Relaxed crystal structures

Cu2ZnSnTeSe3 (Cm), relaxed in r2SCAN:
{"group": "Cm", "cell": {"a": 8.234, "b": 8.174, "c": 7.109, "beta": 125.22}, "sites": [["Cu", "4b", 0, 0.2365, 0], ["Zn", "2a", 0.5024, 0, 0.5227], ["Sn", "2a", 0.0183, 0, 0.5164], ["Te", "2a", 0.6075, 0, 0.2357], ["Se", "2a", 0.1355, 0, 0.2475], ["Se", "4b", 0.1403, 0.2576, 0.7811]]}

Cu2ZnSnTeSe3 (P1), relaxed in r2SCAN:
{"group": "P1", "cell": {"a": 5.806, "b": 5.807, "c": 7.094, "alpha": 65.83, "beta": 66.18, "gamma": 90.24}, "sites": [["Cu", "1a", 0, 0, 0], ["Cu", "1a", 0.7385, 0.2614, 0.4745], ["Zn", "1a", 0.4772, 0.4764, -0.0038], ["Sn", "1a", 0.2547, 0.7356, 0.483], ["Te", "1a", 0.8505, 0.8851, 0.7506], ["Se", "1a", 0.3748, 0.3446, 0.7457], ["Se", "1a", 0.6375, 0.1314, 0.2279], ["Se", "1a", 0.1084, 0.6156, 0.2268]]}
